Relaxed structures from a DFT study of Nb at the coincidence interface of Mo(110) with Al-terminated α-Al2O3(0001)

They can include metastable forms and reference structures, such as a clean host or a free molecule. Learned potentials proposed many of the starting structures, and made any amorphous part.

A periodic cell (Al32Mo69NbO48), relaxed in r2SCAN with the first 27 atoms held:
150
Lattice="6.3667 5.1451 0 -5.4572 7.7176 0 0.1768 0.0924 24.0714" pbc="T T T"
O 5.239 6.445 20.442
O 1.099 3.025 20.467
O 3.167 4.872 20.519
O 0.704 5.77 20.513
O -1.648 6.896 20.548
O 0.429 8.667 20.546
O -2.083 9.647 20.523
O 0.149 11.355 20.457
O -1.373 4.248 20.568
O 2.981 7.551 20.59
O -4.165 8.044 20.561
O 2.474 10.257 20.609
Al -0.515 2.808 21.089
Al 4.003 3.462 21.083
Al -3.272 6.664 21.111
Al 1.34 7.282 21.09
Mo -1.256 5.036 23.339
Mo 3.264 7.663 23.337
Mo 2.335 2.534 23.378
Mo 1.412 5.126 23.393
Mo -4.881 7.73 23.399
Mo 2.358 10.253 23.37
Mo 4.191 5.142 23.454
Mo -2.11 7.685 23.47
Mo -0.348 10.283 23.501
Mo 0.545 7.733 23.584
Mo -0.367 2.527 23.663
Mo 1.308 1.149 1.516
Mo -2.377 3.749 1.496
Mo 3.084 3.734 1.484
Mo 0.389 3.764 1.543
Mo -3.251 6.307 1.478
Mo -0.542 6.295 1.528
Mo 2.196 6.319 1.5
Mo -1.459 8.904 1.543
Mo 1.311 8.886 1.538
Mo 0.394 11.457 1.49
Mo 4.892 6.285 1.569
Mo -1.45 5.02 3.747
Mo 1.287 5.018 3.747
Mo 4.013 5.017 3.744
Mo 2.195 10.171 3.748
Mo 2.193 2.447 3.755
Mo -0.533 2.45 3.752
Mo -5.075 7.591 3.754
Mo -2.353 7.59 3.755
Mo 0.379 7.594 3.755
Mo 3.1 7.602 3.762
Mo -0.538 10.17 3.75
Mo 1.274 1.156 5.975
Mo -2.353 3.729 5.978
Mo 0.377 3.732 5.977
Mo 3.111 3.739 5.987
Mo -3.264 6.305 5.977
Mo -0.532 6.307 5.977
Mo 2.195 6.303 5.976
Mo 4.914 6.297 5.978
Mo -1.45 8.881 5.979
Mo 1.278 8.879 5.992
Mo 0.377 11.441 5.976
Mo -0.543 2.436 8.201
Mo 2.219 2.444 8.201
Mo -1.436 5.018 8.187
Mo 1.291 5.026 8.199
Mo 4.009 5.001 8.187
Mo -5.12 7.583 8.194
Mo -2.358 7.588 8.194
Mo 0.384 7.607 8.184
Mo 3.11 7.576 8.215
Mo -0.541 10.156 8.217
Mo 2.189 10.159 8.197
Mo 1.204 1.079 10.365
Mo -2.377 3.745 10.422
Mo 0.472 3.75 10.372
Mo -3.236 6.316 10.361
Mo -0.526 6.339 10.4
Mo 2.202 6.27 10.367
Mo 0.411 11.402 10.425
Mo 3.12 3.674 10.481
Mo 4.896 6.267 10.495
Mo 1.274 8.847 10.457
Mo -1.445 8.89 10.464
Mo 2.126 1.95 12.393
Mo -0.48 2.591 12.36
Mo -1.389 5.027 12.356
Nb 2.303 10.269 12.604
Al 3.032 7.507 12.776
Al 1.672 4.639 13.139
Al 6.05 5.118 13.117
Al -0.91 8.49 13.282
O 1.958 8.684 13.801
O 0.006 4.364 13.934
O 2.314 6.166 13.888
O 4.425 7.601 13.946
O 0.466 1.58 13.955
O 2.469 3.264 14.047
O -2.356 5.595 14.024
O -0.227 7.028 14.019
O -2.612 8.4 14.005
O 1.64 11.654 13.978
O 4.6 4.986 14.074
O -0.322 9.959 14.121
Al 4.073 3.506 14.922
Al 1.29 7.338 14.949
Al -3.231 6.866 14.953
Al -0.557 2.89 15.057
Al 1.948 1.815 15.34
Al -0.841 5.683 15.269
Al 3.797 6.193 15.253
Al 0.961 10.137 15.432
O -1.371 4.099 16.142
O 0.755 5.956 16.142
O 2.75 7.528 16.142
O -4.083 7.959 16.15
O 0.896 3.062 16.193
O 3.19 4.688 16.152
O 5.308 6.643 16.196
O -1.833 6.94 16.212
O 0.503 8.527 16.192
O -1.957 9.853 16.208
O 2.56 10.486 16.172
O 0.011 11.43 16.244
Al 3.423 9.081 17.046
Al 1.617 4.6 17.054
Al 6.162 5.249 17.074
Al -1.119 8.45 17.096
Al -0.443 2.843 17.625
Al 4.091 3.488 17.569
Al -3.18 6.69 17.591
Al 1.365 7.343 17.568
O 0.415 1.431 18.345
O 0.216 4.399 18.345
O 4.762 5.035 18.338
O 2.476 3.382 18.358
O -2.34 5.302 18.394
O 2.224 5.961 18.359
O -0.254 7.22 18.379
O 4.295 7.896 18.375
O -2.52 8.234 18.377
O 2.045 8.876 18.376
O -0.515 9.783 18.366
O 1.579 11.724 18.381
Al 1.911 1.763 19.404
Al -0.793 5.646 19.416
Al 3.76 6.285 19.39
Al 1.003 10.109 19.42
Al 1.65 4.523 19.633
Al 6.165 5.147 19.645
Al -1.102 8.386 19.682
Al 3.473 9.051 19.678

A periodic cell (Al32Mo69NbO48), relaxed in r2SCAN with the first 27 atoms held:
150
Lattice="6.3667 5.1451 0 -5.4572 7.7176 0 0.1768 0.0924 24.0714" pbc="T T T"
O 5.239 6.445 20.442
O 1.099 3.025 20.467
O 3.167 4.872 20.519
O 0.704 5.77 20.513
O -1.648 6.896 20.548
O 0.429 8.667 20.546
O -2.083 9.647 20.523
O 0.149 11.355 20.457
O -1.373 4.248 20.568
O 2.981 7.551 20.59
O -4.165 8.044 20.561
O 2.474 10.257 20.609
Al -0.515 2.808 21.089
Al 4.003 3.462 21.083
Al -3.272 6.664 21.111
Al 1.34 7.282 21.09
Mo -1.256 5.036 23.339
Mo 3.264 7.663 23.337
Mo 2.335 2.534 23.378
Mo 1.412 5.126 23.393
Mo -4.881 7.73 23.399
Mo 2.358 10.253 23.37
Mo 4.191 5.142 23.454
Mo -2.11 7.685 23.47
Mo -0.348 10.283 23.501
Mo 0.545 7.733 23.584
Mo -0.367 2.527 23.663
Mo 1.31 1.155 1.518
Mo 3.087 3.741 1.484
Mo -2.374 3.755 1.498
Mo 0.391 3.77 1.541
Mo -3.249 6.313 1.477
Mo -0.54 6.302 1.529
Mo 2.198 6.325 1.501
Mo -1.457 8.91 1.542
Mo 1.314 8.892 1.538
Mo 0.395 11.462 1.49
Mo 4.894 6.292 1.568
Mo -1.448 5.03 3.745
Mo 1.29 5.029 3.748
Mo 4.016 5.028 3.745
Mo -0.532 10.185 3.749
Mo 2.198 10.183 3.748
Mo -0.531 2.462 3.754
Mo 2.196 2.46 3.755
Mo -5.07 7.605 3.753
Mo -2.348 7.602 3.758
Mo 0.381 7.603 3.755
Mo 3.105 7.614 3.762
Mo 1.282 1.175 5.97
Mo -2.35 3.752 5.978
Mo 0.38 3.755 5.978
Mo 3.116 3.755 5.989
Mo -3.255 6.326 5.98
Mo -0.52 6.33 5.978
Mo 2.203 6.321 5.975
Mo 4.922 6.318 5.98
Mo -1.445 8.897 5.974
Mo 1.285 8.893 5.991
Mo 0.383 11.455 5.979
Mo -0.538 2.468 8.182
Mo 2.227 2.471 8.184
Mo -1.438 5.045 8.203
Mo 4.014 5.025 8.189
Mo 1.294 5.053 8.207
Mo -5.104 7.603 8.201
Mo -2.341 7.608 8.185
Mo 0.389 7.625 8.175
Mo 3.111 7.598 8.222
Mo -0.517 10.18 8.215
Mo 2.197 10.177 8.211
Mo 1.196 1.14 10.305
Mo -2.337 3.761 10.403
Mo 0.468 3.786 10.39
Mo 2.215 6.301 10.369
Mo -3.231 6.387 10.418
Mo -0.511 6.382 10.415
Mo -1.431 8.92 10.434
Mo 0.396 11.449 10.429
Mo 3.135 3.721 10.45
Mo 4.905 6.29 10.49
Mo 1.323 8.917 10.499
Mo -0.483 2.616 12.365
Mo -1.401 5.064 12.378
Mo 2.345 10.346 12.426
Nb 2.155 1.947 12.466
Al 2.974 7.695 12.858
Al 1.666 4.693 13.131
Al 6.047 5.098 13.143
Al -0.914 8.462 13.285
O 0.464 1.56 13.943
O 0.008 4.357 13.92
O 2.307 6.23 13.864
O 1.911 8.799 13.934
O 2.457 3.289 14.029
O -0.221 7.015 14.015
O 4.419 7.629 13.954
O -2.628 8.371 14.032
O 1.617 11.584 13.966
O 4.583 4.995 14.071
O -2.311 5.581 14.067
O -0.403 9.953 14.092
Al 4.073 3.506 14.932
Al -3.251 6.814 14.959
Al 1.277 7.359 14.969
Al -0.559 2.892 15.062
Al 3.789 6.201 15.247
Al -0.847 5.684 15.29
Al 1.012 10.101 15.28
Al 1.94 1.781 15.384
O 3.187 4.689 16.143
O 0.756 5.949 16.139
O -4.098 7.935 16.148
O 0.898 3.053 16.188
O -1.361 4.089 16.162
O 5.308 6.635 16.188
O -1.835 6.941 16.225
O 2.749 7.521 16.159
O 0.493 8.529 16.192
O -1.972 9.85 16.217
O 2.563 10.489 16.178
O 0.02 11.395 16.215
Al 3.415 9.084 17.043
Al 1.62 4.597 17.055
Al 6.148 5.218 17.059
Al -1.113 8.449 17.093
Al -0.45 2.838 17.625
Al 4.099 3.472 17.56
Al -3.184 6.682 17.589
Al 1.365 7.347 17.572
O 0.413 1.424 18.341
O 0.218 4.393 18.346
O 4.76 5.024 18.33
O 2.479 3.38 18.355
O -2.341 5.298 18.4
O 2.222 5.959 18.361
O -0.252 7.215 18.384
O 4.293 7.89 18.38
O -2.523 8.23 18.378
O 2.045 8.875 18.381
O -0.518 9.776 18.372
O 1.575 11.717 18.385
Al 1.911 1.762 19.398
Al -0.792 5.645 19.413
Al 3.76 6.284 19.385
Al 1.003 10.11 19.414
Al 1.651 4.523 19.63
Al 6.166 5.148 19.638
Al -1.103 8.386 19.678
Al 3.473 9.05 19.676

A periodic cell (Al32Mo69NbO48), relaxed in r2SCAN with the first 27 atoms held:
150
Lattice="6.3667 5.1451 0 -5.4572 7.7176 0 0.1768 0.0924 24.0714" pbc="T T T"
O 5.239 6.445 20.442
O 1.099 3.025 20.467
O 3.167 4.872 20.519
O 0.704 5.77 20.513
O -1.648 6.896 20.548
O 0.429 8.667 20.546
O -2.083 9.647 20.523
O 0.149 11.355 20.457
O -1.373 4.248 20.568
O 2.981 7.551 20.59
O -4.165 8.044 20.561
O 2.474 10.257 20.609
Al -0.515 2.808 21.089
Al 4.003 3.462 21.083
Al -3.272 6.664 21.111
Al 1.34 7.282 21.09
Mo -1.256 5.036 23.339
Mo 3.264 7.663 23.337
Mo 2.335 2.534 23.378
Mo 1.412 5.126 23.393
Mo -4.881 7.73 23.399
Mo 2.358 10.253 23.37
Mo 4.191 5.142 23.454
Mo -2.11 7.685 23.47
Mo -0.348 10.283 23.501
Mo 0.545 7.733 23.584
Mo -0.367 2.527 23.663
Mo 1.305 1.152 1.519
Mo 3.081 3.738 1.486
Mo -2.379 3.755 1.499
Mo 0.386 3.768 1.543
Mo -3.253 6.312 1.478
Mo -0.543 6.3 1.531
Mo 2.194 6.324 1.504
Mo -1.462 8.908 1.543
Mo 1.31 8.891 1.539
Mo 0.39 11.458 1.493
Mo 4.889 6.289 1.568
Mo -1.458 5.026 3.746
Mo 4.01 5.025 3.747
Mo -0.543 10.18 3.749
Mo -0.541 2.461 3.755
Mo 2.188 2.457 3.758
Mo 1.282 5.028 3.752
Mo -5.082 7.602 3.757
Mo -2.358 7.597 3.759
Mo 0.368 7.6 3.757
Mo 3.096 7.611 3.762
Mo 2.187 10.178 3.753
Mo 1.265 1.171 5.971
Mo -2.362 3.743 5.988
Mo 0.366 3.745 5.978
Mo 3.103 3.752 5.989
Mo -3.271 6.32 5.976
Mo -0.536 6.322 5.982
Mo 2.186 6.314 5.974
Mo 4.9 6.313 5.987
Mo -1.463 8.892 5.982
Mo 1.274 8.891 5.99
Mo 0.367 11.454 5.983
Mo -0.546 2.455 8.204
Mo 2.204 2.466 8.201
Mo -1.456 5.027 8.191
Mo 1.291 5.043 8.207
Mo 3.997 5.029 8.195
Mo -5.128 7.597 8.202
Mo -2.379 7.609 8.183
Mo 0.368 7.608 8.176
Mo 3.096 7.6 8.245
Mo -0.549 10.173 8.22
Mo 2.169 10.178 8.208
Mo -0.504 6.415 10.338
Mo 1.185 1.103 10.37
Mo -2.362 3.77 10.429
Mo 0.447 3.774 10.385
Mo -3.257 6.323 10.403
Mo 2.196 6.283 10.397
Mo -1.483 8.908 10.447
Mo 0.368 11.445 10.436
Mo 3.102 3.692 10.482
Mo 4.874 6.292 10.505
Mo 1.269 8.896 10.476
Mo 2.114 1.966 12.4
Mo -0.471 2.63 12.379
Mo 2.157 10.29 12.378
Nb -1.306 5.211 12.459
Al 3.009 7.697 12.849
Al 1.723 4.653 13.15
Al 6.077 5.121 13.152
Al -0.934 8.478 13.268
O 0.048 4.342 13.935
O 2.323 6.224 13.86
O 1.93 8.787 13.923
O 0.471 1.572 13.963
O -0.23 6.994 13.969
O 4.435 7.639 13.961
O -2.628 8.373 13.991
O 1.631 11.585 13.964
O 2.481 3.261 14.052
O 4.598 4.995 14.064
O -2.287 5.559 14.117
O -0.37 9.949 14.078
Al 4.093 3.501 14.924
Al -3.244 6.822 14.946
Al 1.28 7.349 14.947
Al -0.539 2.882 15.073
Al 3.799 6.2 15.247
Al 1.958 1.795 15.346
Al -0.848 5.675 15.345
Al 1.026 10.1 15.292
O 3.198 4.688 16.142
O 0.764 5.949 16.135
O -4.084 7.941 16.137
O 0.91 3.05 16.199
O -1.348 4.079 16.178
O 5.313 6.631 16.193
O -1.828 6.95 16.226
O 2.752 7.52 16.153
O 0.495 8.52 16.175
O -1.955 9.846 16.208
O 2.571 10.487 16.185
O 0.032 11.394 16.212
Al 3.418 9.078 17.048
Al 1.632 4.59 17.056
Al 6.161 5.221 17.056
Al -1.109 8.455 17.094
Al -0.442 2.837 17.63
Al 4.106 3.473 17.555
Al -3.181 6.684 17.586
Al 1.37 7.344 17.565
O 0.417 1.422 18.343
O 0.223 4.395 18.347
O 4.766 5.024 18.328
O 2.487 3.381 18.355
O -2.337 5.3 18.399
O 2.226 5.958 18.358
O -0.248 7.216 18.38
O 4.296 7.889 18.382
O -2.519 8.232 18.378
O 2.046 8.873 18.379
O -0.512 9.777 18.369
O 1.579 11.719 18.383
Al 1.914 1.761 19.399
Al -0.791 5.645 19.414
Al 3.762 6.283 19.384
Al 1.005 10.11 19.415
Al 1.652 4.523 19.631
Al 6.167 5.148 19.637
Al -1.102 8.385 19.679
Al 3.474 9.05 19.677

A periodic cell (Al32Mo70NbO48), relaxed in r2SCAN with the first 27 atoms held:
151
Lattice="6.3667 5.1451 0 -5.4572 7.7176 0 0.1768 0.0924 24.0714" pbc="T T T"
O 5.239 6.445 20.442
O 1.099 3.025 20.467
O 3.167 4.872 20.519
O 0.704 5.77 20.513
O -1.648 6.896 20.548
O 0.429 8.667 20.546
O -2.083 9.647 20.523
O 0.149 11.355 20.457
O -1.373 4.248 20.568
O 2.981 7.551 20.59
O -4.165 8.044 20.561
O 2.474 10.257 20.609
Al -0.515 2.808 21.089
Al 4.003 3.462 21.083
Al -3.272 6.664 21.111
Al 1.34 7.282 21.09
Mo -1.256 5.036 23.339
Mo 3.264 7.663 23.337
Mo 2.335 2.534 23.378
Mo 1.412 5.126 23.393
Mo -4.881 7.73 23.399
Mo 2.358 10.253 23.37
Mo 4.191 5.142 23.454
Mo -2.11 7.685 23.47
Mo -0.348 10.283 23.501
Mo 0.545 7.733 23.584
Mo -0.367 2.527 23.663
Mo 1.303 1.159 1.512
Mo 3.079 3.743 1.477
Mo -2.381 3.759 1.489
Mo 0.384 3.774 1.535
Mo -3.255 6.317 1.471
Mo -0.548 6.305 1.524
Mo 2.191 6.328 1.496
Mo -1.461 8.913 1.539
Mo 1.309 8.898 1.531
Mo 0.39 11.467 1.486
Mo 4.886 6.295 1.564
Mo -0.549 2.467 3.739
Mo 2.181 2.467 3.744
Mo -1.464 5.036 3.729
Mo 1.273 5.038 3.736
Mo 4.001 5.035 3.734
Mo -5.085 7.606 3.741
Mo -2.364 7.61 3.746
Mo 0.367 7.61 3.744
Mo -0.547 10.189 3.737
Mo 2.185 10.187 3.736
Mo 3.084 7.62 3.751
Mo 1.259 1.185 5.951
Mo -2.374 3.762 5.967
Mo 0.348 3.773 5.959
Mo 3.094 3.767 5.962
Mo -3.267 6.327 5.965
Mo -0.545 6.344 5.961
Mo 2.178 6.332 5.959
Mo 4.894 6.331 5.957
Mo -1.461 8.899 5.959
Mo 1.26 8.904 5.983
Mo 0.371 11.464 5.961
Mo 2.18 2.466 8.127
Mo 4.003 5.047 8.145
Mo -5.12 7.609 8.149
Mo -0.577 2.474 8.165
Mo -1.473 5.061 8.198
Mo 1.249 5.077 8.171
Mo -2.368 7.624 8.182
Mo 0.363 7.636 8.171
Mo 3.071 7.613 8.216
Mo -0.555 10.188 8.197
Mo 2.171 10.18 8.21
Mo 1.175 1.184 10.295
Mo 2.995 3.725 10.3
Mo 0.391 3.785 10.343
Mo -2.365 3.766 10.39
Mo 2.172 6.321 10.376
Mo -0.525 6.391 10.414
Mo -1.425 8.912 10.423
Mo 0.435 11.541 10.364
Mo 4.861 6.311 10.485
Mo -3.237 6.427 10.453
Mo 1.291 8.956 10.516
Mo 2.124 1.895 12.421
Mo -0.497 2.647 12.35
Mo -1.396 5.054 12.373
Nb -1.09 11.065 12.426
Mo 2.394 10.372 12.453
Al 2.954 7.717 12.833
Al 1.632 4.721 13.048
Al 6.281 5.174 13.088
Al -0.98 8.344 13.231
O 2.579 3.38 13.937
O 0.027 4.355 13.936
O 2.328 6.226 13.875
O 0.516 1.597 13.962
O 4.693 4.881 13.964
O -0.219 6.993 14.036
O 4.417 7.599 13.957
O -2.647 8.348 14.034
O 1.879 8.807 13.973
O 1.636 11.564 14.025
O -2.307 5.556 14.082
O -0.464 9.925 14.095
Al -3.23 6.779 14.994
Al 1.28 7.354 14.975
Al -0.538 2.892 15.052
Al 4.057 3.512 15.097
Al 3.784 6.24 15.212
Al -0.828 5.663 15.293
Al 1.054 10.081 15.283
Al 1.935 1.735 15.389
O 3.205 4.734 16.126
O 5.322 6.605 16.148
O 0.93 3.053 16.168
O -1.341 4.068 16.174
O 0.766 5.951 16.151
O -1.822 6.928 16.234
O 2.752 7.527 16.167
O -4.087 7.913 16.167
O 0.483 8.537 16.19
O -1.981 9.849 16.228
O 2.579 10.478 16.205
O 0.028 11.374 16.239
Al 1.637 4.605 17.06
Al 6.157 5.222 17.074
Al -1.106 8.432 17.108
Al 3.429 9.072 17.061
Al -0.439 2.85 17.626
Al -3.18 6.673 17.61
Al 1.372 7.344 17.58
Al 4.13 3.461 17.651
O 0.417 1.43 18.331
O 0.231 4.394 18.343
O 4.767 5.029 18.335
O 2.489 3.388 18.352
O -2.331 5.292 18.405
O 2.231 5.957 18.361
O -0.248 7.214 18.385
O 4.302 7.885 18.376
O -2.519 8.229 18.38
O 2.05 8.871 18.387
O -0.506 9.761 18.386
O 1.574 11.718 18.391
Al 1.907 1.753 19.416
Al -0.79 5.643 19.425
Al 3.758 6.288 19.4
Al 1.012 10.1 19.438
Al 1.65 4.524 19.64
Al 6.167 5.146 19.653
Al -1.103 8.382 19.693
Al 3.475 9.049 19.687

A periodic cell (Al32Mo69NbO48), relaxed in r2SCAN with the first 27 atoms held:
150
Lattice="6.3667 5.1451 0 -5.4572 7.7176 0 0.1768 0.0924 24.0714" pbc="T T T"
O 5.239 6.445 20.442
O 1.099 3.025 20.467
O 3.167 4.872 20.519
O 0.704 5.77 20.513
O -1.648 6.896 20.548
O 0.429 8.667 20.546
O -2.083 9.647 20.523
O 0.149 11.355 20.457
O -1.373 4.248 20.568
O 2.981 7.551 20.59
O -4.165 8.044 20.561
O 2.474 10.257 20.609
Al -0.515 2.808 21.089
Al 4.003 3.462 21.083
Al -3.272 6.664 21.111
Al 1.34 7.282 21.09
Mo -1.256 5.036 23.339
Mo 3.264 7.663 23.337
Mo 2.335 2.534 23.378
Mo 1.412 5.126 23.393
Mo -4.881 7.73 23.399
Mo 2.358 10.253 23.37
Mo 4.191 5.142 23.454
Mo -2.11 7.685 23.47
Mo -0.348 10.283 23.501
Mo 0.545 7.733 23.584
Mo -0.367 2.527 23.663
Mo 1.311 1.157 1.517
Mo 3.087 3.743 1.484
Mo -2.373 3.759 1.497
Mo 0.391 3.772 1.542
Mo -3.248 6.316 1.478
Mo -0.538 6.306 1.529
Mo 2.199 6.327 1.502
Mo -1.456 8.914 1.543
Mo 1.316 8.894 1.538
Mo 0.397 11.464 1.491
Mo 4.895 6.293 1.569
Mo -1.446 5.034 3.746
Mo 1.291 5.033 3.749
Mo 4.021 5.033 3.745
Mo -0.531 10.188 3.749
Mo -0.528 2.467 3.753
Mo 2.199 2.465 3.759
Mo -5.069 7.609 3.755
Mo -2.345 7.606 3.759
Mo 0.381 7.609 3.756
Mo 3.106 7.617 3.764
Mo 2.2 10.188 3.75
Mo 1.284 1.181 5.968
Mo -2.344 3.759 5.979
Mo 0.382 3.76 5.981
Mo 3.118 3.763 5.988
Mo -3.253 6.331 5.976
Mo -0.515 6.336 5.983
Mo 2.209 6.33 5.971
Mo 4.923 6.325 5.981
Mo -1.443 8.905 5.978
Mo 1.287 8.902 5.992
Mo 0.387 11.466 5.981
Mo -0.526 2.474 8.183
Mo 2.232 2.479 8.193
Mo 4.022 5.044 8.192
Mo -1.437 5.057 8.196
Mo 1.303 5.057 8.218
Mo -5.101 7.608 8.192
Mo -2.346 7.624 8.194
Mo 0.395 7.633 8.174
Mo 3.113 7.612 8.22
Mo -0.519 10.187 8.223
Mo 2.201 10.188 8.212
Mo 1.203 1.147 10.353
Mo -2.319 3.776 10.405
Mo 0.482 3.818 10.368
Mo 2.22 6.315 10.371
Mo -3.233 6.394 10.417
Mo -0.504 6.412 10.401
Mo -1.42 8.936 10.438
Mo 0.41 11.449 10.419
Mo 3.14 3.701 10.485
Mo 4.885 6.276 10.46
Mo 1.333 8.924 10.505
Mo 2.167 1.969 12.391
Nb -0.48 2.648 12.409
Mo -1.377 5.135 12.376
Mo 2.37 10.345 12.428
Al 2.967 7.686 12.86
Al 1.682 4.653 13.147
Al 6.065 5.102 13.159
Al -0.93 8.466 13.287
O 0.002 4.33 13.916
O 2.3 6.212 13.858
O 1.91 8.785 13.933
O 0.465 1.57 13.975
O 2.459 3.268 14.048
O -0.234 6.999 13.996
O 4.413 7.613 13.968
O -2.633 8.371 13.99
O 1.625 11.578 13.961
O 4.588 4.987 14.072
O -2.32 5.566 14.072
O -0.394 9.946 14.089
Al 4.076 3.494 14.929
Al -3.249 6.823 14.95
Al 1.269 7.345 14.962
Al -0.564 2.876 15.093
Al 1.939 1.792 15.34
Al -0.858 5.672 15.296
Al 3.785 6.191 15.251
Al 1.016 10.092 15.28
O 3.186 4.681 16.146
O 0.75 5.937 16.131
O -4.093 7.938 16.139
O 0.894 3.048 16.201
O -1.367 4.085 16.168
O 5.299 6.625 16.2
O -1.836 6.94 16.217
O 2.742 7.512 16.159
O 0.488 8.519 16.187
O -1.974 9.842 16.21
O 2.562 10.485 16.18
O 0.022 11.389 16.213
Al 3.409 9.078 17.045
Al 1.618 4.589 17.055
Al 6.153 5.212 17.056
Al -1.119 8.449 17.089
Al -0.446 2.833 17.64
Al 4.097 3.469 17.556
Al -3.185 6.68 17.583
Al 1.362 7.343 17.569
O 0.414 1.418 18.346
O 4.761 5.02 18.33
O 2.479 3.378 18.357
O 0.217 4.392 18.35
O -2.342 5.297 18.399
O 2.22 5.955 18.36
O -0.254 7.212 18.381
O 4.291 7.888 18.383
O -2.523 8.227 18.377
O 2.042 8.871 18.381
O -0.519 9.774 18.37
O 1.575 11.716 18.383
Al 1.913 1.76 19.398
Al -0.793 5.645 19.413
Al 3.76 6.282 19.384
Al 1.002 10.11 19.412
Al 1.651 4.523 19.63
Al 6.167 5.148 19.637
Al -1.103 8.385 19.676
Al 3.472 9.05 19.677

A periodic cell (Al32Mo70NbO48), relaxed in r2SCAN with the first 27 atoms held:
151
Lattice="6.3667 5.1451 0 -5.4572 7.7176 0 0.1768 0.0924 24.0714" pbc="T T T"
O 5.239 6.445 20.442
O 1.099 3.025 20.467
O 3.167 4.872 20.519
O 0.704 5.77 20.513
O -1.648 6.896 20.548
O 0.429 8.667 20.546
O -2.083 9.647 20.523
O 0.149 11.355 20.457
O -1.373 4.248 20.568
O 2.981 7.551 20.59
O -4.165 8.044 20.561
O 2.474 10.257 20.609
Al -0.515 2.808 21.089
Al 4.003 3.462 21.083
Al -3.272 6.664 21.111
Al 1.34 7.282 21.09
Mo -1.256 5.036 23.339
Mo 3.264 7.663 23.337
Mo 2.335 2.534 23.378
Mo 1.412 5.126 23.393
Mo -4.881 7.73 23.399
Mo 2.358 10.253 23.37
Mo 4.191 5.142 23.454
Mo -2.11 7.685 23.47
Mo -0.348 10.283 23.501
Mo 0.545 7.733 23.584
Mo -0.367 2.527 23.663
Mo 1.278 1.099 1.512
Mo -2.408 3.698 1.489
Mo 0.362 3.716 1.541
Mo 3.053 3.684 1.476
Mo -0.573 6.244 1.516
Mo -3.281 6.258 1.466
Mo 2.165 6.27 1.491
Mo 1.283 8.839 1.536
Mo -1.489 8.853 1.534
Mo 0.365 11.409 1.488
Mo 4.864 6.236 1.555
Mo -0.586 2.363 3.738
Mo 2.139 2.359 3.74
Mo -1.5 4.929 3.725
Mo 1.236 4.931 3.735
Mo 3.961 4.929 3.73
Mo -5.127 7.504 3.736
Mo -2.402 7.502 3.739
Mo 0.323 7.501 3.739
Mo 3.048 7.507 3.744
Mo -0.591 10.082 3.733
Mo 2.146 10.083 3.732
Mo -3.338 6.163 5.943
Mo 1.196 1.024 5.952
Mo -2.434 3.587 5.955
Mo 0.296 3.593 5.962
Mo 3.029 3.6 5.968
Mo -0.609 6.166 5.957
Mo 2.111 6.16 5.956
Mo 4.834 6.162 5.955
Mo -1.537 8.743 5.959
Mo 1.192 8.732 5.96
Mo 0.292 11.306 5.95
Mo 2.067 9.96 8.137
Mo 1.152 12.557 8.141
Mo -0.647 2.263 8.176
Mo 2.106 2.27 8.196
Mo -1.531 4.829 8.173
Mo 3.9 4.835 8.15
Mo 1.198 4.851 8.198
Mo -2.448 7.405 8.154
Mo 0.27 7.405 8.156
Mo 2.992 7.402 8.179
Mo -0.648 9.973 8.191
Mo -3.43 6.023 10.222
Mo -4.339 8.589 10.33
Mo 0.216 11.22 10.343
Mo 0.285 3.537 10.385
Mo 2.061 6.045 10.381
Mo 4.792 6.053 10.441
Mo -1.563 8.614 10.421
Mo 1.115 8.6 10.442
Mo 3.857 8.625 10.373
Mo 2.968 3.497 10.47
Mo -0.659 6.065 10.458
Mo -0.559 2.262 12.329
Mo 1.996 1.992 12.417
Mo -1.602 4.697 12.449
Nb -2.777 7.076 12.421
Mo 1.861 10.015 12.353
Al 2.947 7.603 12.788
Al 0.357 12.379 12.809
Al 1.646 4.777 13.115
Al -0.717 8.645 13.218
O -4.536 6.655 13.727
O 2.352 6.282 13.931
O 4.432 7.783 13.905
O 0.557 1.867 14.032
O 2.55 3.414 13.955
O 0.02 4.558 13.959
O -2.533 8.506 13.99
O 1.949 8.865 14.032
O -0.22 10.167 14.011
O 4.682 5.097 14.07
O -2.203 5.807 14.066
O -0.154 7.241 14.111
Al 4.087 3.621 14.922
Al -0.492 3.049 15.023
Al 1.346 7.424 15.026
Al -3.273 6.826 15.093
Al 1.937 1.899 15.332
Al -0.768 5.819 15.254
Al 3.844 6.289 15.258
Al 1.005 10.099 15.425
O -1.346 4.197 16.137
O 3.234 4.768 16.149
O -4.087 8.03 16.129
O 0.94 3.165 16.215
O 0.796 6.043 16.187
O 5.346 6.742 16.18
O 2.794 7.593 16.187
O -1.925 9.913 16.153
O 2.571 10.548 16.181
O 0.058 11.462 16.206
O -1.831 7.002 16.264
O 0.51 8.588 16.259
Al 1.652 4.664 17.07
Al 6.172 5.307 17.053
Al -1.118 8.504 17.109
Al 3.471 9.125 17.064
Al -0.418 2.887 17.609
Al 4.119 3.525 17.563
Al 1.372 7.383 17.609
Al -3.15 6.729 17.664
O 0.428 1.464 18.337
O 4.781 5.067 18.321
O 2.502 3.417 18.351
O 0.234 4.434 18.356
O -2.328 5.324 18.408
O 2.24 5.996 18.374
O -0.253 7.249 18.403
O 4.321 7.931 18.38
O -2.516 8.28 18.387
O 2.062 8.911 18.39
O -0.512 9.819 18.365
O 1.59 11.752 18.382
Al 1.912 1.778 19.411
Al -0.782 5.652 19.427
Al 3.768 6.298 19.395
Al 1.006 10.116 19.429
Al 1.654 4.527 19.639
Al 6.168 5.152 19.643
Al -1.101 8.391 19.696
Al 3.477 9.054 19.689
